Relaxed structures from a DFT study of TiCl4 adsorbed on bare RuO2(110)

They can include metastable forms and reference structures, such as a clean host or a free molecule. Learned potentials proposed many of the starting structures, and made any amorphous part.

A slab (Cl4O72Ru36Ti, net moment 10.6 μB), relaxed in r2SCAN+rVV10 with the first 36 atoms held:
113
Lattice="11.253 0 0 -4.1649 10.4539 0 0 0 30" pbc="T T F"
O 0 0 5
O 8.683 1.742 5
O 6.114 3.484 5
O 3.544 5.227 5
O 0.975 6.969 5
O -1.594 8.711 5
O 2.367 0.725 6.229
Ru 4.341 0.871 6.229
Ru 9.967 0.871 6.229
O 6.316 1.017 6.229
O -0.202 2.467 6.229
Ru 1.772 2.613 6.229
Ru 7.398 2.613 6.229
O 3.747 2.759 6.229
O 8.481 4.21 6.229
Ru -0.797 4.356 6.229
Ru 4.829 4.356 6.229
O 1.177 4.501 6.229
O 5.911 5.952 6.229
Ru 2.26 6.098 6.229
Ru 7.886 6.098 6.229
O -1.392 6.244 6.229
O 3.342 7.694 6.229
Ru -0.31 7.84 6.229
Ru 5.316 7.84 6.229
O 7.29 7.986 6.229
O 0.773 9.436 6.229
Ru -2.879 9.582 6.229
Ru 2.747 9.582 6.229
O 4.721 9.728 6.229
O 0 0 7.457
O 8.683 1.742 7.457
O 6.114 3.484 7.457
O 3.544 5.227 7.457
O 0.975 6.969 7.457
O -1.594 8.711 7.457
O 4.345 0.871 8.094
O 1.761 2.624 8.105
O -0.806 4.363 8.116
O 7.896 6.093 8.116
O 5.33 7.834 8.105
O 2.746 9.585 8.095
Ru 5.628 0.001 9.32
Ru 3.058 1.743 9.308
Ru 0.466 3.497 9.346
Ru 6.621 6.954 9.346
Ru 4.033 8.712 9.308
Ru 0 0 9.408
O 1.977 0.145 9.371
O 6.71 1.597 9.376
Ru 8.682 1.748 9.418
O -0.599 1.892 9.381
O 4.145 3.338 9.377
Ru 6.12 3.485 9.418
O 8.091 3.634 9.375
O 1.564 5.084 9.383
Ru -2.08 5.23 9.368
Ru 3.545 5.227 9.408
O 5.524 5.37 9.381
O -0.999 6.824 9.381
Ru 0.974 6.971 9.415
O 2.948 7.117 9.371
O 7.689 8.562 9.383
Ru -1.592 8.711 9.415
O 0.382 8.861 9.373
O 5.111 10.312 9.377
O 1.783 2.607 10.529
O 5.307 7.848 10.529
O 4.342 0.87 10.557
O -0.838 4.375 10.639
O 7.919 6.067 10.639
O 2.746 9.582 10.557
O 0.002 0.003 11.321
O 8.675 1.782 11.345
O 6.154 3.491 11.345
O 3.547 5.229 11.321
O 0.957 6.972 11.338
O -1.585 8.697 11.338
Ru 4.344 0.868 12.409
Ru 1.806 2.589 12.37
Ru 5.282 7.863 12.37
Ru 2.744 9.583 12.409
O -0.142 2.442 12.455
O 1.224 4.458 12.472
O 5.866 5.998 12.455
O 7.233 8.013 12.472
O 2.389 0.726 12.615
Ru 9.977 0.879 12.635
O 6.301 0.995 12.574
O 3.751 2.741 12.616
Ru -0.727 4.329 12.558
Ru 4.833 4.367 12.635
Ru 2.257 6.09 12.637
Ru 7.835 6.153 12.558
O 3.335 7.714 12.615
O 0.786 9.456 12.607
Ru -2.886 9.577 12.637
O 4.703 9.726 12.616
Ru 7.386 2.594 12.691
Ru -0.314 7.835 12.674
O -1.404 6.226 12.753
O 8.508 4.249 13.019
O 11.252 -0.001 13.746
O 3.545 5.225 13.746
O 8.68 1.701 13.775
O 6.077 3.466 13.775
O 0.988 6.955 13.762
O -1.613 8.718 13.762
Cl -0.241 3.814 14.882
Cl 7.177 6.413 14.882
Ti 8.997 4.97 14.97
Cl -1.207 6.517 16.154
Cl 8.077 3.613 16.397

A slab (Cl4O72Ru36Ti, net moment 8.2 μB), relaxed in r2SCAN+rVV10 with the first 36 atoms held:
113
Lattice="11.253 0 0 -4.1649 10.4539 0 0 0 30" pbc="T T F"
O 0 0 5
O 8.683 1.742 5
O 6.114 3.484 5
O 3.544 5.227 5
O 0.975 6.969 5
O -1.594 8.711 5
O 2.367 0.725 6.229
Ru 4.341 0.871 6.229
Ru 9.967 0.871 6.229
O 6.316 1.017 6.229
O -0.202 2.467 6.229
Ru 1.772 2.613 6.229
Ru 7.398 2.613 6.229
O 3.747 2.759 6.229
O 8.481 4.21 6.229
Ru -0.797 4.356 6.229
Ru 4.829 4.356 6.229
O 1.177 4.501 6.229
O 5.911 5.952 6.229
Ru 2.26 6.098 6.229
Ru 7.886 6.098 6.229
O -1.392 6.244 6.229
O 3.342 7.694 6.229
Ru -0.31 7.84 6.229
Ru 5.316 7.84 6.229
O 7.29 7.986 6.229
O 0.773 9.436 6.229
Ru -2.879 9.582 6.229
Ru 2.747 9.582 6.229
O 4.721 9.728 6.229
O 0 0 7.457
O 8.683 1.742 7.457
O 6.114 3.484 7.457
O 3.544 5.227 7.457
O 0.975 6.969 7.457
O -1.594 8.711 7.457
O 4.343 0.865 8.114
O 1.772 2.609 8.11
O -0.798 4.354 8.107
O 7.895 6.092 8.103
O 5.308 7.841 8.101
O 2.739 9.584 8.113
Ru 3.07 1.727 9.344
Ru 0.478 3.489 9.343
Ru -2.07 5.214 9.346
Ru 6.602 6.968 9.312
Ru 4.01 8.72 9.342
O 1.972 0.143 9.374
O 6.704 1.589 9.374
Ru 8.68 1.739 9.414
O -0.599 1.888 9.387
O 4.14 3.331 9.377
Ru 6.114 3.48 9.41
O 8.09 3.629 9.377
O 1.569 5.076 9.376
Ru 3.544 5.222 9.407
O 5.522 5.37 9.375
O -0.999 6.817 9.376
Ru 0.974 6.963 9.392
O 2.95 7.111 9.373
O 7.679 8.565 9.367
Ru -1.6 8.709 9.39
O 0.377 8.855 9.381
O 5.109 10.305 9.384
Ru 1.457 10.45 9.367
Ru 7.088 10.45 9.414
O 5.315 7.832 10.547
O 4.335 0.867 10.621
O 1.762 2.607 10.556
O -0.795 4.354 10.625
O 7.895 6.108 10.56
O 2.743 9.576 10.619
O 8.674 1.745 11.329
O 6.116 3.471 11.325
O 3.551 5.2 11.343
O 0.98 6.955 11.299
O -1.625 8.709 11.304
O 7.085 10.445 11.358
Ru 1.757 2.59 12.403
Ru 7.842 6.084 12.406
Ru 5.291 7.826 12.392
Ru -0.815 4.337 12.539
O 3.34 7.658 12.537
Ru -0.284 7.899 12.462
O 0.775 9.447 12.544
O 2.33 0.707 12.563
Ru 4.325 0.865 12.594
O 6.305 0.999 12.587
O -0.2 2.469 12.625
O 3.708 2.739 12.562
O 8.461 4.231 12.579
O 1.177 4.463 12.59
Ru 2.287 6.044 12.586
O 5.907 5.951 12.613
O 7.248 7.963 12.603
Ru -2.922 9.569 12.621
Ru 2.744 9.57 12.592
O 4.714 9.694 12.55
Ru 9.943 0.867 12.665
Ru 7.387 2.6 12.656
Ru 4.835 4.312 12.67
O -1.424 6.255 12.707
O 3.577 5.179 13.744
O 7.036 10.443 13.748
O 8.667 1.754 13.776
O 6.118 3.467 13.789
O 0.883 6.924 13.843
O -1.63 8.489 13.875
Ti -0.734 6.999 14.671
Cl 4.231 0.879 14.85
Cl 2.814 9.483 14.847
Cl -0.975 4.624 14.987
Cl -0.556 7.578 16.779

A slab (Cl4O72Ru36Ti, net moment 5.7 μB), relaxed in rev-vdW-DF2 with the first 36 atoms held:
113
Lattice="11.316 0 0 -4.1882 10.5124 0 0 0 30.168" pbc="T T F"
O 0 0 5.028
O 8.732 1.752 5.028
O 6.148 3.503 5.028
O 3.564 5.256 5.028
O 0.981 7.008 5.028
O -1.603 8.76 5.028
O 2.38 0.729 6.264
Ru 4.365 0.876 6.264
Ru 10.023 0.876 6.264
O 6.351 1.023 6.264
O -0.203 2.481 6.264
Ru 1.782 2.628 6.264
Ru 7.439 2.628 6.264
O 3.768 2.775 6.264
O 8.528 4.234 6.264
Ru -0.802 4.38 6.264
Ru 4.856 4.38 6.264
O 1.184 4.526 6.264
O 5.944 5.985 6.264
Ru 2.273 6.132 6.264
Ru 7.93 6.132 6.264
O -1.4 6.279 6.264
O 3.361 7.737 6.264
Ru -0.312 7.884 6.264
Ru 5.346 7.884 6.264
O 7.331 8.031 6.264
O 0.777 9.489 6.264
Ru -2.895 9.636 6.264
Ru 2.762 9.636 6.264
O 4.747 9.783 6.264
O 0 0 7.499
O 8.732 1.752 7.499
O 6.148 3.503 7.499
O 3.564 5.256 7.499
O 0.981 7.008 7.499
O -1.603 8.76 7.499
O 4.365 0.877 8.156
O 1.784 2.627 8.156
O -0.804 4.383 8.158
O 7.926 6.136 8.165
O 5.351 7.882 8.165
O 2.766 9.635 8.158
Ru 5.657 0.001 9.367
O 1.981 0.139 9.429
O 6.752 1.613 9.426
Ru 3.075 1.753 9.372
O -0.603 1.891 9.426
O 4.169 3.366 9.43
Ru 0.492 3.503 9.367
O 8.128 3.645 9.428
O 1.584 5.117 9.426
Ru 9.216 5.262 9.377
O 5.545 5.396 9.434
O -1 6.87 9.429
Ru 6.638 7.008 9.395
O 2.963 7.147 9.428
O 7.732 8.622 9.434
Ru 4.062 8.757 9.377
O 0.377 8.9 9.426
O 5.149 10.374 9.429
Ru 0.001 0.001 9.455
Ru 8.732 1.753 9.454
Ru 6.149 3.504 9.456
Ru 3.564 5.256 9.456
Ru 0.981 7.009 9.454
Ru -1.603 8.761 9.456
O 4.366 0.876 10.6
O 1.783 2.628 10.6
O -0.8 4.378 10.586
O 7.931 6.133 10.622
O 5.346 7.885 10.622
O 2.76 9.637 10.586
O 0 0.001 11.387
O 8.732 1.754 11.385
O 6.149 3.503 11.387
O 3.563 5.257 11.387
O 0.982 7.009 11.385
O -1.603 8.76 11.387
Ru 4.363 0.876 12.475
Ru 1.784 2.625 12.475
Ru -0.794 4.374 12.458
Ru 7.934 6.129 12.536
Ru 5.342 7.886 12.536
Ru 2.754 9.641 12.458
O 2.395 0.75 12.63
O 6.334 1.002 12.628
O -0.186 2.501 12.627
O 3.753 2.753 12.624
O 8.56 4.242 12.595
O 1.172 4.502 12.627
O 5.957 6.004 12.623
O -1.395 6.246 12.591
O 3.358 7.769 12.595
O 7.317 8.01 12.613
O 0.789 9.512 12.627
O 4.715 9.776 12.591
Ru 10.017 0.872 12.693
Ru 7.447 2.631 12.695
Ru 4.86 4.385 12.688
Ru 2.273 6.139 12.695
Ru -0.313 7.876 12.693
Ru -2.903 9.626 12.692
O 8.732 1.752 13.797
O 6.154 3.509 13.788
O 3.567 5.263 13.788
O 0.98 7.008 13.797
O -1.606 8.752 13.787
O 7.121 10.507 13.787
Cl 8.168 6.048 15.041
Cl 5.18 8.074 15.041
Ti 6.374 6.62 16.254
Cl 5.197 4.879 16.785
Cl 7.073 7.644 18.04

A slab (Cl4O72Ru36Ti, net moment 7.9 μB), relaxed in vdW-DF2 with the first 36 atoms held:
113
Lattice="11.6063 0 0 -4.2956 10.7821 0 0 0 30.942" pbc="T T F"
O 0 0 5.157
O 8.956 1.797 5.157
O 6.306 3.593 5.157
O 3.655 5.391 5.157
O 1.006 7.188 5.157
O -1.644 8.985 5.157
O 2.441 0.748 6.425
Ru 4.477 0.898 6.425
Ru 10.28 0.898 6.425
O 6.514 1.049 6.425
O -0.208 2.545 6.425
Ru 1.828 2.695 6.425
Ru 7.63 2.695 6.425
O 3.865 2.846 6.425
O 8.747 4.342 6.425
Ru -0.822 4.493 6.425
Ru 4.981 4.493 6.425
O 1.214 4.642 6.425
O 6.097 6.139 6.425
Ru 2.331 6.29 6.425
Ru 8.134 6.29 6.425
O -1.436 6.44 6.425
O 3.447 7.936 6.425
Ru -0.32 8.086 6.425
Ru 5.483 8.086 6.425
O 7.519 8.237 6.425
O 0.797 9.732 6.425
Ru -2.969 9.883 6.425
Ru 2.833 9.883 6.425
O 4.869 10.034 6.425
O 0 0 7.691
O 8.956 1.797 7.691
O 6.306 3.593 7.691
O 3.655 5.391 7.691
O 1.006 7.188 7.691
O -1.644 8.985 7.691
O 4.477 0.899 8.366
O 1.829 2.695 8.366
O -0.825 4.494 8.368
O 8.13 6.292 8.376
O 5.487 8.084 8.376
O 2.836 9.882 8.368
Ru 5.803 0 9.614
Ru 3.153 1.797 9.619
Ru 0.504 3.593 9.614
Ru 9.453 5.396 9.624
Ru 6.808 7.188 9.641
Ru 4.165 8.981 9.624
Ru 0 0 9.699
O 2.034 0.145 9.672
O 6.923 1.651 9.669
Ru 8.956 1.797 9.697
O -0.616 1.943 9.669
O 4.273 3.449 9.673
Ru 6.306 3.594 9.699
O 8.339 3.741 9.671
O 1.622 5.245 9.669
Ru 3.655 5.391 9.699
O 5.689 5.537 9.678
O -1.029 7.043 9.672
Ru 1.006 7.188 9.697
O 3.04 7.334 9.671
O 7.928 8.839 9.678
Ru -1.644 8.985 9.699
O 0.388 9.131 9.669
O 5.279 10.636 9.672
O 4.478 0.899 10.884
O 1.828 2.695 10.884
O -0.82 4.49 10.873
O 8.134 6.289 10.906
O 5.483 8.087 10.906
O 2.83 9.884 10.873
O -0.001 0.002 11.677
O 8.956 1.798 11.675
O 6.307 3.591 11.676
O 3.653 5.391 11.676
O 1.006 7.188 11.675
O -1.643 8.984 11.677
Ru 4.476 0.899 12.803
Ru 1.829 2.693 12.803
Ru -0.815 4.487 12.787
Ru 2.826 9.888 12.787
O 8.779 4.353 12.943
Ru 8.137 6.287 12.855
O -1.432 6.406 12.94
O 3.445 7.97 12.943
Ru 5.479 8.089 12.855
O 7.506 8.217 12.949
O 4.836 10.025 12.94
O 2.456 0.769 12.97
Ru 10.275 0.896 13.031
O 6.497 1.025 12.971
O -0.192 2.567 12.97
Ru 7.638 2.697 13.033
O 3.849 2.823 12.965
Ru 4.983 4.496 13.017
O 1.199 4.617 12.971
O 6.11 6.157 12.959
Ru 2.33 6.296 13.033
Ru -0.32 8.079 13.031
O 0.811 9.757 12.97
Ru -2.976 9.874 13.023
O 6.313 3.596 14.144
O 3.655 5.399 14.144
O -1.645 8.975 14.144
O 7.301 10.778 14.144
O 8.956 1.797 14.161
O 1.005 7.187 14.161
Cl 8.36 6.211 15.529
Cl 5.326 8.267 15.529
Ti 6.517 6.759 16.733
Cl 5.309 4.976 17.167
Cl 7.172 7.724 18.604

A slab (Cl4O72Ru36Ti, net moment 5.1 μB), relaxed in rev-vdW-DF2 with the first 36 atoms held:
113
Lattice="11.316 0 0 -4.1882 10.5124 0 0 0 30.168" pbc="T T F"
O 0 0 5.028
O 8.732 1.752 5.028
O 6.148 3.503 5.028
O 3.564 5.256 5.028
O 0.981 7.008 5.028
O -1.603 8.76 5.028
O 2.38 0.729 6.264
Ru 4.365 0.876 6.264
Ru 10.023 0.876 6.264
O 6.351 1.023 6.264
O -0.203 2.481 6.264
Ru 1.782 2.628 6.264
Ru 7.439 2.628 6.264
O 3.768 2.775 6.264
O 8.528 4.234 6.264
Ru -0.802 4.38 6.264
Ru 4.856 4.38 6.264
O 1.184 4.526 6.264
O 5.944 5.985 6.264
Ru 2.273 6.132 6.264
Ru 7.93 6.132 6.264
O -1.4 6.279 6.264
O 3.361 7.737 6.264
Ru -0.312 7.884 6.264
Ru 5.346 7.884 6.264
O 7.331 8.031 6.264
O 0.777 9.489 6.264
Ru -2.895 9.636 6.264
Ru 2.762 9.636 6.264
O 4.747 9.783 6.264
O 0 0 7.499
O 8.732 1.752 7.499
O 6.148 3.503 7.499
O 3.564 5.256 7.499
O 0.981 7.008 7.499
O -1.603 8.76 7.499
O 4.367 0.877 8.17
O 1.782 2.63 8.17
O -0.801 4.381 8.166
O 7.939 6.13 8.164
O 5.342 7.888 8.162
O 2.759 9.64 8.17
Ru 5.655 0 9.407
O 1.98 0.141 9.417
O 6.749 1.608 9.425
Ru 3.088 1.742 9.392
O -0.606 1.893 9.436
O 4.17 3.362 9.428
Ru 0.481 3.512 9.392
Ru 6.151 3.501 9.447
O 8.132 3.643 9.432
O 1.583 5.117 9.426
Ru -2.081 5.249 9.396
Ru 3.566 5.255 9.447
O 5.548 5.394 9.428
O -0.998 6.867 9.427
Ru 0.981 7.007 9.433
Ru 6.64 7.01 9.369
O 2.963 7.147 9.418
O 7.729 8.624 9.42
Ru -1.607 8.763 9.432
Ru 4.037 8.772 9.39
O 0.377 8.903 9.425
O 5.147 10.374 9.434
Ru 0.001 0.002 9.453
Ru 8.73 1.752 9.451
O 1.775 2.622 10.596
O 7.939 6.145 10.602
O 5.342 7.882 10.59
O 2.752 9.634 10.648
O 4.364 0.868 10.652
O -0.797 4.38 10.658
O 8.727 1.744 11.379
O 6.145 3.487 11.375
O 3.567 5.231 11.391
O 1.006 6.998 11.353
O -1.642 8.779 11.357
O 7.127 10.51 11.404
Ru 1.766 2.6 12.471
Ru 7.892 6.112 12.473
Ru 5.315 7.866 12.464
Ru -0.282 7.952 12.521
O 2.364 0.718 12.599
Ru 4.348 0.873 12.632
O 6.332 0.995 12.633
O -0.196 2.487 12.647
O 3.722 2.75 12.576
O 8.514 4.252 12.609
Ru -0.822 4.362 12.597
O 1.166 4.477 12.633
O 5.936 5.99 12.607
Ru 2.286 6.085 12.643
O 3.354 7.724 12.57
O 7.284 7.985 12.63
O 0.794 9.521 12.614
Ru 2.761 9.625 12.628
O 4.735 9.742 12.566
Ru 10.002 0.866 12.688
Ru 7.423 2.608 12.696
Ru 4.856 4.339 12.688
O -1.424 6.293 12.716
Ru -2.93 9.608 12.676
O 3.568 5.23 13.745
O 8.731 1.757 13.781
O 6.145 3.498 13.796
O 7.094 10.472 13.75
O 0.896 6.96 13.888
O -1.647 8.546 13.917
Ti -0.742 7.035 14.714
Cl 4.235 0.964 14.913
Cl 2.909 9.542 14.908
Cl -1.004 4.657 15.034
Cl -0.544 7.634 16.823

A slab (Cl4O72Ru36Ti, net moment 6.3 μB), relaxed in vdW-DF2 with the first 36 atoms held:
113
Lattice="11.6063 0 0 -4.2956 10.7821 0 0 0 30.942" pbc="T T F"
O 0 0 5.157
O 8.956 1.797 5.157
O 6.306 3.593 5.157
O 3.655 5.391 5.157
O 1.006 7.188 5.157
O -1.644 8.985 5.157
O 2.441 0.748 6.425
Ru 4.477 0.898 6.425
Ru 10.28 0.898 6.425
O 6.514 1.049 6.425
O -0.208 2.545 6.425
Ru 1.828 2.695 6.425
Ru 7.63 2.695 6.425
O 3.865 2.846 6.425
O 8.747 4.342 6.425
Ru -0.822 4.493 6.425
Ru 4.981 4.493 6.425
O 1.214 4.642 6.425
O 6.097 6.139 6.425
Ru 2.331 6.29 6.425
Ru 8.134 6.29 6.425
O -1.436 6.44 6.425
O 3.447 7.936 6.425
Ru -0.32 8.086 6.425
Ru 5.483 8.086 6.425
O 7.519 8.237 6.425
O 0.797 9.732 6.425
Ru -2.969 9.883 6.425
Ru 2.833 9.883 6.425
O 4.869 10.034 6.425
O 0 0 7.691
O 8.956 1.797 7.691
O 6.306 3.593 7.691
O 3.655 5.391 7.691
O 1.006 7.188 7.691
O -1.644 8.985 7.691
O 4.483 0.904 8.383
O 1.834 2.699 8.377
O -0.816 4.494 8.373
O 8.143 6.292 8.367
O 5.481 8.099 8.368
O 2.833 9.893 8.383
Ru 3.173 1.789 9.641
Ru 0.503 3.597 9.63
Ru -2.134 5.388 9.627
Ru 6.806 7.194 9.604
Ru 4.141 9.004 9.637
Ru 0.007 0.004 9.696
Ru 5.804 0.006 9.659
O 2.041 0.151 9.661
O 6.924 1.652 9.676
Ru 8.96 1.802 9.695
O -0.612 1.946 9.67
O 4.279 3.449 9.676
Ru 6.311 3.598 9.691
O 8.345 3.744 9.663
O 1.625 5.248 9.671
Ru 3.659 5.395 9.689
O 5.691 5.542 9.658
O -1.023 7.045 9.674
Ru 1.011 7.192 9.677
O 3.043 7.341 9.656
O 7.929 8.844 9.668
Ru -1.644 8.993 9.685
O 0.392 9.141 9.667
O 5.279 10.643 9.683
O 4.479 0.898 10.941
O 1.826 2.698 10.883
O -0.814 4.476 10.916
O 8.127 6.295 10.86
O 5.483 8.091 10.87
O 2.827 9.887 10.936
O 1.056 7.21 11.64
O 0.017 0.028 11.699
O 8.966 1.818 11.668
O 6.316 3.603 11.663
O 3.679 5.395 11.68
O -1.662 9.035 11.665
Ru 1.823 2.713 12.799
Ru 8.136 6.31 12.77
O -1.436 6.478 12.784
Ru -0.297 8.12 12.849
Ru 5.486 8.101 12.784
O 3.831 2.848 12.924
O 8.752 4.4 12.943
Ru -0.828 4.542 12.879
O 1.213 4.652 12.95
O 3.476 7.947 12.919
O 7.514 8.232 12.941
O 4.878 10.02 12.909
O 2.431 0.777 12.952
Ru 4.47 0.915 12.974
Ru 10.275 0.927 13.032
O 6.509 1.047 12.961
O -0.183 2.602 13.019
Ru 7.631 2.703 13.029
Ru 5.003 4.484 13.025
O 6.123 6.182 12.969
Ru 2.385 6.278 12.975
O 0.799 9.75 12.957
Ru -2.998 9.91 13.009
Ru 2.844 9.894 12.968
O 11.581 0.005 14.121
O 8.963 1.837 14.146
O 3.689 5.389 14.106
O 6.324 3.611 14.151
O 0.951 7.205 14.291
O -1.618 8.71 14.405
Cl 4.387 0.988 15.312
Cl 2.975 9.841 15.305
Ti -0.507 7.542 15.371
Cl -1.171 5.246 15.533
Cl 0.005 8.327 17.382
